Relaxed crystal structures

MnHfBr6 (P-31c), relaxed in r2SCAN+U+rVV10:
{"group": "P-31c", "cell": {"a": 6.648, "c": 12.438}, "sites": [["Mn", "2a", 0, 0, 0.25], ["Hf", "2c", "1/3", "2/3", 0.25], ["Br", "12i", 0.0189, 0.3418, 0.1277]]}

MnTcBr6 (P312), relaxed in r2SCAN+U+rVV10:
{"group": "P312", "cell": {"a": 6.522, "c": 6.199}, "sites": [["Mn", "1a", 0, 0, 0], ["Tc", "1c", "1/3", "2/3", 0], ["Br", "6l", 0.0217, 0.3506, 0.7622]]}

KMnRuBr6 (P312), relaxed in r2SCAN+U+rVV10:
{"group": "P312", "cell": {"a": 6.72, "c": 7.053}, "sites": [["K", "1a", 0, 0, 0], ["Mn", "1d", "1/3", "2/3", 0.5], ["Ru", "1f", "2/3", "1/3", 0.5], ["Br", "6l", 0.377, 0.0179, 0.2904]]}

AgMnRuBr6 (P312), relaxed in r2SCAN+U+rVV10:
{"group": "P312", "cell": {"a": 6.717, "c": 6.158}, "sites": [["Ag", "1b", 0, 0, 0.5], ["Mn", "1d", "1/3", "2/3", 0.5], ["Ru", "1f", "2/3", "1/3", 0.5], ["Br", "6l", 0.3672, 0.0198, 0.2626]]}

LiMnRuBr6 (P2/m), relaxed in r2SCAN+U+rVV10:
{"group": "P2/m", "cell": {"a": 6.525, "b": 11.409, "c": 6.135, "beta": 89.12}, "sites": [["Li", "1b", 0, 0.5, 0], ["Li", "1d", 0.5, 0, 0], ["Ru", "2i", 0, 0.1634, 0], ["Mn", "2j", 0.5, 0.3383, 0], ["Br", "2m", 0.848, 0, 0.2299], ["Br", "2n", 0.3336, 0.5, 0.2511], ["Br", "4o", 0.3128, 0.165, 0.2345], ["Br", "4o", 0.839, 0.3192, 0.2379]]}
